Relaxed crystal structures

Au5Cd (R32), relaxed in r2SCAN:
{"group": "R32", "cell": {"a": 5.053, "c": 14.549}, "sites": [["Au", "6c", 0, 0, 0.1681], ["Au", "9d", 0.6688, 0, 0], ["Cd", "3b", 0, 0, 0.5]]}

NaAu4Hg (F-43m), relaxed in r2SCAN:
{"group": "F-43m", "cell": {"a": 7.835}, "sites": [["Na", "4a", 0, 0, 0], ["Hg", "4c", 0.25, 0.25, 0.25], ["Au", "16e", 0.625, 0.625, 0.625]]}

NaBaAu4 (F-43m), relaxed in r2SCAN:
{"group": "F-43m", "cell": {"a": 8.151}, "sites": [["Ba", "4a", 0, 0, 0], ["Na", "4c", 0.25, 0.25, 0.25], ["Au", "16e", 0.6239, 0.6239, 0.6239]]}

NaSrAu4 (P6/mmm), relaxed in PBEsol:
{"group": "P6/mmm", "cell": {"a": 4.683, "c": 7.01}, "sites": [["Na", "1a", 0, 0, 0], ["Sr", "1b", 0, 0, 0.5], ["Au", "4h", "1/3", "2/3", 0.2201]]}

NaSrAu4 (Imm2), relaxed in PBEsol:
{"group": "Imm2", "cell": {"a": 4.622, "b": 7.249, "c": 8.08}, "sites": [["Sr", "2a", 0, 0, 0.54], ["Na", "2b", 0, 0.5, 0.4433], ["Au", "4d", 0, 0.1959, 0.152], ["Au", "4d", 0, 0.2979, 0.8308]]}

Au5Hg (C2/m), relaxed in r2SCAN:
{"group": "C2/m", "cell": {"a": 5.11, "b": 8.882, "c": 5.078, "beta": 109.47}, "sites": [["Hg", "2b", 0, 0.5, 0], ["Au", "4g", 0, 0.1658, 0], ["Au", "2c", 0, 0, 0.5], ["Au", "4h", 0, 0.3301, 0.5]]}
